Relaxed structures from a DFT study of one H2O molecule in amorphous Al2O3

They can include metastable forms, forms that only their symmetry keeps from distorting, and reference structures, such as a clean host or a free molecule. Many lattices were held, and may come from another functional. Learned potentials proposed many of the starting structures, and made any amorphous part.

A cell of the film with one added H2O (44 Al, 2 H and 67 O atoms), relaxed in r2SCAN+rVV10:
113
Lattice="10.4265 -0.0272 -0.0919 -0.0272 10.315 0.1834 -0.0919 0.1834 10.7896" pbc="T T T"
Al 0.583 5.848 0.124
Al 4.934 7.556 0.097
O 0.595 2.114 0.201
O 4.801 5.791 0.16
Al 2.806 9.758 0.278
O 4.385 0.364 0.414
O 9.108 9.283 0.435
Al 10.086 0.548 0.671
O 8.754 1.775 0.702
O 2.143 5.583 0.95
Al 9.81 3.29 1.018
O 1.126 9.791 0.999
Al 7.031 4.574 1.125
Al 0.092 8.226 1.081
O 9.686 6.575 1.192
Al 7.353 9.253 1.2
O 5.717 8.499 1.328
Al 2.073 2.678 1.351
O 6.091 3.087 1.458
O 8.419 3.882 1.913
Al 7.571 2.151 1.97
O 6.924 0.365 2.077
O 6.879 5.999 2.128
O 0.695 3.513 2.278
O 3.231 9.208 2.321
Al 4.939 10.087 2.303
Al 8.468 6.786 2.446
O 10.01 0.173 2.536
O 2.087 1.282 2.476
O 3.261 3.751 2.527
Al 2.769 5.436 2.539
Al 4.829 3.026 2.672
O 8.115 8.506 2.67
O 0.816 8.091 2.842
Al 1.352 9.905 2.879
O 4.085 6.542 2.991
O 4.571 1.351 3.051
Al 5.671 5.925 3.431
Al 8.352 10.285 3.455
O 8.18 1.862 3.623
Al 3.644 8.162 3.708
O 5.552 4.165 3.846
O 1.564 5.512 3.823
O 9.292 6.287 3.921
Al 1.098 3.767 4.005
O 5.145 9.072 3.989
Al 2.968 1.25 4.078
Al 0.531 6.927 4.16
O 6.662 6.863 4.529
O 2.052 9.948 4.585
H 5.112 0.835 4.902
O 2.253 2.693 4.897
Al 8.671 2.999 4.917
O 10.258 3.596 5.039
O 7.668 9.804 5.048
Al 6.415 8.532 5.09
Al 8.148 6.131 5.229
O 2.968 7.516 5.225
O 7.672 4.459 5.327
O 4.304 0.983 5.417
Al 5.914 4.258 5.626
O 0.478 7.706 5.734
H 4.027 0.098 5.919
O 4.803 5.499 5.947
Al 1.912 8.812 6.03
Al 8.335 0.245 6.343
O 8.322 1.981 6.273
Al 3.32 6.168 6.438
O 8.314 7.396 6.38
Al 1.845 2.793 6.699
O 2.081 4.903 6.676
O 5.937 8.404 6.796
O 5.96 3.09 6.895
O 3.313 9.546 6.907
O 9.748 9.73 6.949
O 1.482 1.008 6.963
Al 9.84 7.863 7.227
O 3.364 2.39 7.653
Al 7.285 2.228 7.816
Al 7.167 7.53 7.818
O 7.449 0.409 7.862
Al 3.085 0.645 7.889
O 3.403 7.224 7.913
Al 4.569 8.627 7.923
Al 0.928 5.032 7.986
O 7.06 5.762 8.017
O 9.851 5.929 7.973
O 1.093 8.497 7.975
O 0.739 3.29 8.11
Al 4.773 3.175 8.222
Al 0.578 10.287 8.284
O 8.524 3.227 8.672
O 8.511 8.277 8.709
O 4.61 10.236 8.744
O 4.44 4.729 8.884
Al 8.504 5.016 8.967
O 9.819 0.728 9.144
O 5.929 2.266 9.195
Al 10.121 2.55 9.237
Al 2.083 7.602 9.207
O 5.708 7.633 9.231
O 2.069 0.172 9.276
O 1.827 5.747 9.356
Al 5.794 5.761 9.361
Al 8.305 9.899 9.417
Al 5.454 0.73 9.87
O 9.901 4.591 10.337
O 7.231 5.196 10.292
Al 3.239 4.974 10.351
O 0.711 7.717 10.405
O 3.264 8.338 10.399
O 6.874 10.168 10.428
O 2.976 3.334 10.788

A cell of the film with one added H2O (44 Al, 2 H and 67 O atoms), relaxed in r2SCAN+rVV10:
113
Lattice="10.4265 -0.0272 -0.0919 -0.0272 10.315 0.1834 -0.0919 0.1834 10.7896" pbc="T T T"
Al 0.567 5.832 0.132
O 4.78 5.786 0.149
O 0.592 2.14 0.212
Al 2.822 9.792 0.23
O 9.106 9.267 0.43
O 4.39 0.382 0.468
Al 10.08 0.538 0.583
O 8.745 1.764 0.71
O 1.137 9.771 0.944
Al 9.788 3.277 1.038
O 2.129 5.534 0.951
Al 6.971 4.563 1.133
Al 0.07 8.209 1.054
O 9.672 6.559 1.186
Al 7.348 9.252 1.162
Al 2.057 2.697 1.318
O 5.713 8.499 1.298
O 6.036 3.061 1.517
O 8.383 3.88 1.888
Al 7.548 2.152 1.961
O 6.88 0.362 2.068
O 6.867 5.987 2.145
O 0.678 3.498 2.307
O 2.077 1.259 2.383
Al 8.455 6.788 2.445
O 3.227 9.2 2.367
Al 4.953 10.073 2.364
O 10.024 0.174 2.508
O 3.258 3.711 2.537
Al 2.792 5.414 2.529
O 8.106 8.514 2.642
Al 4.825 2.985 2.794
O 0.81 8.083 2.813
Al 1.397 9.841 2.799
O 4.112 6.508 2.984
O 4.527 1.323 3.321
Al 8.322 10.271 3.436
Al 5.694 5.915 3.482
O 8.147 1.881 3.6
Al 3.699 8.115 3.699
O 1.591 5.536 3.818
O 5.549 4.162 3.893
O 9.312 6.321 3.915
H 10.31 0.782 4.041
Al 2.845 1.25 3.975
Al 1.092 3.815 4.016
O 5.172 9.04 3.968
Al 0.545 6.956 4.169
O 6.699 6.891 4.535
O 2.011 9.995 4.568
O 2.231 2.652 4.895
Al 8.715 2.993 4.914
O 10.064 0.915 4.991
O 7.707 9.791 5.043
O 10.267 3.721 5.07
Al 6.434 8.567 5.102
Al 8.18 6.148 5.234
O 2.977 7.515 5.202
O 7.693 4.481 5.307
H 0.441 0.878 5.68
Al 5.957 4.279 5.66
O 0.5 7.759 5.745
O 4.826 5.53 5.925
Al 1.974 8.825 6.022
Al 8.492 0.347 6.235
O 8.263 2.084 6.304
Al 3.338 6.171 6.43
O 8.348 7.385 6.411
Al 1.842 2.837 6.708
O 2.103 4.884 6.676
O 5.951 8.381 6.788
O 3.357 9.628 6.813
O 1.408 1.023 6.948
O 5.93 3.095 6.903
O 9.699 9.699 7.179
Al 9.848 7.857 7.293
O 3.391 2.36 7.537
O 7.491 0.415 7.789
Al 3.117 0.625 7.802
Al 7.267 2.216 7.811
Al 7.161 7.514 7.82
Al 4.563 8.674 7.842
O 3.403 7.256 7.877
Al 0.935 5.041 7.986
O 7.049 5.738 8.008
O 9.863 5.929 7.999
O 1.134 8.508 8.005
O 0.752 3.299 8.127
Al 4.753 3.163 8.221
Al 0.597 10.283 8.369
O 8.504 3.225 8.694
O 8.473 8.2 8.786
O 4.597 10.223 8.765
O 4.419 4.723 8.863
Al 8.481 5.012 8.975
O 2.109 0.246 9.245
O 9.837 0.747 9.238
O 5.9 2.255 9.198
Al 2.103 7.589 9.211
O 5.691 7.614 9.214
Al 10.106 2.594 9.261
O 1.85 5.745 9.344
Al 5.778 5.755 9.345
Al 8.298 9.888 9.332
Al 5.446 0.722 9.888
O 9.895 4.572 10.339
Al 3.238 4.964 10.341
O 7.193 5.172 10.296
O 0.713 7.687 10.4
O 3.253 8.351 10.407
O 6.89 10.182 10.393
O 2.972 3.32 10.756
Al 4.842 7.739 10.856

A cell of the film with one added H2O (44 Al, 2 H and 67 O atoms), relaxed in r2SCAN+rVV10:
113
Lattice="10.7622 0.0518 -0.1231 0.0518 10.4534 0.0866 -0.1231 0.0866 10.4539" pbc="T T T"
O 0.236 1.026 0.381
O 3.092 4.449 0.467
Al 9.174 9.522 0.836
O 8.1 8.121 0.89
O 6.009 1.403 1.027
Al 3.819 8.803 1.036
O 5.572 8.891 0.95
O 0.179 6.289 1.064
O 3.025 7.176 1.098
Al 6.964 4.801 1.183
Al 10.377 4.6 1.33
Al 1.021 0.115 1.594
O 2.809 10.142 1.648
O 10.712 9.185 1.747
O 8.143 0.108 1.765
O 8.674 4.38 1.92
Al 6.354 10.168 1.935
Al 2.795 3.862 2.107
O 1.004 3.74 2.253
O 6.593 6.222 2.282
O 3.697 2.416 2.54
O 5.895 3.962 2.476
Al 0.078 7.429 2.488
Al 7.765 7.481 2.507
Al 5.588 2.218 2.572
Al 2.986 6.917 2.822
Al 3.348 0.707 2.993
O 5.132 0.404 3.07
O 1.355 1.024 3.122
O 9.702 2.232 3.125
O 3.421 5.241 3.111
O 9.332 7.05 3.082
O 4 8.265 3.148
Al 8.531 0.996 3.187
O 6.877 8.815 3.217
O 7.191 2.109 3.629
Al 8.621 3.71 3.624
O 1.427 7.098 3.573
Al 0.523 2.798 3.845
Al 5.989 5.157 3.85
Al 5.451 8.329 4.087
H 9.268 7.674 4.29
O 10.205 4.246 4.367
O 7.469 4.631 4.627
O 8.376 0.228 4.735
O 2.027 3.532 4.718
Al 1.341 0.29 4.8
O 3.108 0.284 4.771
Al 3.212 4.787 4.816
O 5.72 6.706 4.778
H 10.339 8.773 4.943
O 0.865 9.147 4.952
O 9.389 8.321 5.094
O 4.785 4.147 5.185
Al 7.202 1.404 5.43
O 0.576 1.672 5.493
Al 1.564 7.611 5.506
O 5.456 1.496 5.685
O 5.455 9.07 5.668
O 2.817 6.183 5.766
Al 10.506 5.121 5.877
Al 4.525 10.504 5.94
O 0.281 6.721 6.241
Al 8.49 9.494 6.15
O 7.927 2.757 6.253
Al 1.525 2.874 6.346
Al 4.785 2.925 6.475
Al 7.639 4.551 6.503
O 8.963 5.666 6.464
Al 6.095 7.244 6.498
O 7.685 7.997 6.802
O 3.12 2.382 6.948
O 7.556 0.306 7.004
Al 9.483 7.339 6.966
O 0.671 4.124 7.093
O 2.277 8.194 7.096
O 6.392 5.63 7.255
O 9.891 9.225 7.272
Al 3.066 6.566 7.513
O 4.641 7.462 7.564
O 4.173 10.462 7.686
O 5.605 3.276 7.943
Al 8.218 2.272 7.951
O 1.456 0.163 8.233
O 9.841 1.636 8.323
O 8.176 4.001 8.293
Al 2.885 1.228 8.373
O 3.736 5.023 8.517
Al 4.719 8.962 8.471
Al 1.966 8.928 8.645
Al 10.447 10.285 8.613
Al 5.662 4.947 8.749
O 9.826 6.625 8.701
Al 7.457 10.249 8.764
O 7.115 1.467 9.141
O 1.672 2.639 9.093
O 2.043 6.676 9.135
O 6.372 8.919 9.071
Al 8.89 5.224 9.257
Al 3.082 3.583 9.426
O 3.99 2.037 9.564
O 8.952 9.947 9.609
Al 0.038 2.445 9.68
O 0.548 8.762 9.678
O 3.428 9.01 9.67
Al 0.41 7.019 9.842
Al 5.746 2.295 9.867
O 5.136 6.522 10
O 10.115 4.098 10.116
O 7.582 5.949 10.23
Al 3.413 6.156 10.24
O 5.969 4.003 10.299
Al 6.522 7.616 10.413

A cell of the film with one added H2O (44 Al, 2 H and 67 O atoms), relaxed in r2SCAN+rVV10:
113
Lattice="10.7622 0.0518 -0.1231 0.0518 10.4534 0.0866 -0.1231 0.0866 10.4539" pbc="T T T"
O 0.408 0.88 0.18
O 8.875 2.264 0.233
O 3.072 4.436 0.424
H 8.519 1.431 0.594
O 5.596 8.918 0.875
Al 9.203 9.395 0.875
H 8.83 2.922 0.962
O 3.004 7.185 1.035
O 8.111 8.042 0.965
Al 3.839 8.784 1.023
O 6.033 1.382 1.084
O 0.216 6.316 1.09
Al 6.98 4.803 1.174
Al 10.468 4.742 1.318
Al 1.078 0.133 1.542
O 2.851 10.142 1.644
O 8.144 0.068 1.747
O 8.728 4.359 1.926
O 10.699 9.348 1.888
Al 6.332 10.132 1.966
Al 2.769 3.848 2.065
O 0.99 3.687 2.216
O 6.685 6.185 2.361
O 3.705 2.416 2.517
O 5.965 3.923 2.468
Al 5.588 2.196 2.635
Al 7.804 7.506 2.647
Al 2.86 6.928 2.743
Al 3.329 0.71 3.001
O 3.315 5.262 3.04
O 5.101 0.403 3.092
O 1.372 1.028 3.101
O 9.695 2.191 3.134
O 3.985 8.215 3.062
Al 8.563 0.922 3.199
O 6.784 8.829 3.201
Al 0.01 8.146 3.392
O 9.27 7.471 3.485
O 7.213 2.011 3.672
Al 8.615 3.682 3.666
O 1.443 7.158 3.696
Al 0.523 2.793 3.811
Al 6.014 5.128 3.868
Al 5.387 8.278 4.068
O 10.197 4.23 4.348
O 8.489 0.102 4.717
O 2.031 3.492 4.658
O 7.444 4.553 4.716
Al 3.145 4.813 4.744
O 3.06 0.195 4.778
Al 1.284 0.265 4.78
O 5.688 6.676 4.784
O 0.634 9.146 4.798
O 4.73 4.141 5.012
Al 7.254 1.324 5.477
O 0.582 1.664 5.498
Al 1.477 7.594 5.532
O 5.48 1.463 5.665
O 5.456 9.038 5.652
O 2.718 6.135 5.786
Al 10.444 5.108 5.851
Al 4.524 10.478 5.926
O 0.027 6.802 6.05
Al 8.647 9.505 6.181
O 8.013 2.657 6.307
Al 1.544 2.891 6.314
Al 4.788 2.95 6.325
Al 6.139 7.309 6.45
O 7.884 7.934 6.386
Al 7.504 4.448 6.664
O 8.965 5.48 6.668
O 3.157 2.39 6.893
O 7.561 0.174 6.974
O 0.796 4.244 7.001
Al 9.441 7.214 7.072
O 2.183 8.183 7.052
O 9.946 9.149 7.297
O 6.556 5.879 7.418
O 5.799 3.59 7.538
Al 3.051 6.555 7.488
O 4.601 7.476 7.508
O 4.199 10.442 7.673
Al 8.221 2.257 8.031
O 1.489 0.118 8.183
Al 2.886 1.222 8.32
O 9.839 1.599 8.302
O 8.138 3.94 8.429
O 3.746 5.035 8.5
Al 4.732 8.936 8.467
Al 5.682 5.028 8.737
Al 1.954 8.877 8.654
Al 10.503 10.312 8.72
O 9.821 6.688 8.765
Al 7.444 10.204 8.754
O 6.915 1.405 8.999
O 1.638 2.623 9.03
O 6.435 8.793 8.975
O 2.042 6.726 9.098
Al 8.929 5.222 9.253
O 4.049 2.121 9.429
Al 3.028 3.601 9.365
Al -0.043 2.455 9.719
O 0.556 8.783 9.741
O 3.44 9.01 9.653
O 8.924 9.954 9.661
Al 5.738 2.255 9.983
O 5.137 6.517 10.016
Al 0.416 7.036 9.958
O 10.254 4.223 10.075
O 5.949 3.984 10.244
O 7.584 5.925 10.241
Al 3.4 6.151 10.21
Al 6.559 7.577 10.427
